Relaxed point defects in SrBe3O4 (P-62c)

Each is one defect in a periodic cell, named by the atoms that it adds and removes. Nearby atoms may have rearranged, and its site needn't be the most stable one. Unless it was free, the lattice is the bulk crystal's, which may come from another functional.

One Be vacancy (Be41O56Sr14, net moment 2 μB), relaxed in r2SCAN:
111
Lattice="-4.5871 0 8.9175 -6.8807 -3.9726 -8.9175 16.0549 -3.9726 8.9175" pbc="T T T"
Be -6.879 -3.971 -4.458
O -5.345 -3.974 -4.453
Be -2.294 -3.975 -4.457
O -3.059 -2.647 -4.461
Be -4.577 -2.648 -3.817
Sr 0.002 -5.305 -2.239
O -4.565 -2.658 -2.222
O 0.033 -2.665 -2.245
Sr -2.254 -1.316 -2.22
Be 0.035 -2.657 -0.662
Be -4.588 -2.648 -0.635
O 3.818 -6.617 -0.006
O -3.06 -5.301 -0.004
O 1.527 -5.303 -0.001
O -9.792 -3.97 0.004
Be -6.88 -3.973 0.007
O -5.346 -3.973 0.004
Be -2.294 -3.972 0
O -0.76 -3.975 -0.027
Be 2.298 -3.979 0.001
O 3.831 -3.976 0.003
O 1.532 -2.651 0.002
O -3.065 -2.646 0.032
O -0.837 -1.448 -0.001
Be -4.587 -5.299 0.637
Be 0.005 -5.292 0.635
Be 4.584 -5.304 0.634
Be 2.285 -1.359 0.668
Be -2.319 -1.295 0.66
Sr 2.293 -6.622 2.229
Sr 6.921 -6.627 2.213
O -4.586 -5.306 2.228
O -0.007 -5.276 2.224
O 4.591 -5.307 2.222
Sr 4.591 -2.66 2.242
Sr -4.594 -2.648 2.235
Sr -0.016 -2.604 2.22
O -2.325 -1.286 2.242
O 2.288 -1.365 2.252
Be -4.587 -5.299 3.823
Be 0 -5.286 3.818
Be 4.591 -5.302 3.818
Be 9.187 -5.29 3.835
Be -2.303 -1.313 3.835
Be 2.293 -1.336 3.844
O 8.411 -6.614 4.45
O 1.526 -5.3 4.446
O 6.116 -5.3 4.438
O 3.828 -3.976 4.45
O -3.061 -2.643 4.441
O 3.817 -6.618 4.457
O -3.06 -5.299 4.457
O 10.703 -5.299 4.486
O -5.347 -3.975 4.452
Be -2.293 -3.969 4.457
O -0.76 -3.969 4.465
Be 2.293 -3.973 4.46
Be 6.882 -3.973 4.457
O 8.416 -3.97 4.463
O 1.526 -2.645 4.493
O 6.115 -2.644 4.464
O -5.354 -1.33 4.457
O -0.769 -1.324 4.452
O 3.821 -1.332 4.473
Be 2.283 -6.626 5.077
Be 6.882 -6.606 5.084
Be -4.578 -2.653 5.082
Be 4.586 -2.659 5.099
Be -0.01 -2.641 5.101
Be 9.176 -2.646 5.091
O 2.261 -6.639 6.668
O 6.887 -6.573 6.676
Sr -0.009 -5.29 6.676
Sr 4.577 -5.338 6.697
Sr 9.184 -5.291 6.682
O 4.585 -2.67 6.693
O -0.026 -2.63 6.697
O 9.176 -2.644 6.686
Sr -2.323 -1.289 6.706
Sr 2.292 -1.326 6.69
Be 2.267 -6.645 8.252
Be 6.874 -6.582 8.258
Be -0.006 -2.652 8.284
Be 4.593 -2.649 8.282
Be 9.175 -2.647 8.279
O 8.411 -6.615 8.896
O 3.751 -6.494 8.915
O 1.523 -5.299 8.892
O 6.119 -5.29 8.918
O 10.696 -5.303 8.912
Be 2.293 -3.972 8.917
O 3.828 -3.966 8.946
Be 6.886 -3.962 8.917
O 8.418 -3.97 8.916
Be 11.458 -3.973 8.911
O 12.991 -3.973 8.908
O 1.526 -2.645 8.912
O 6.115 -2.637 8.919
O -0.761 -1.332 8.955
Be 4.624 -5.285 9.579
Be 9.172 -5.294 9.553
Sr 6.855 -6.651 11.139
O 9.172 -5.31 11.14
O 4.628 -5.278 11.162
Sr 4.593 -2.639 11.154
Be 9.169 -5.302 12.735
Be 6.882 -3.972 13.374
O 8.414 -3.972 13.35
Be 11.467 -3.973 13.377
O 13 -3.969 13.404
O 6.114 -2.641 13.369
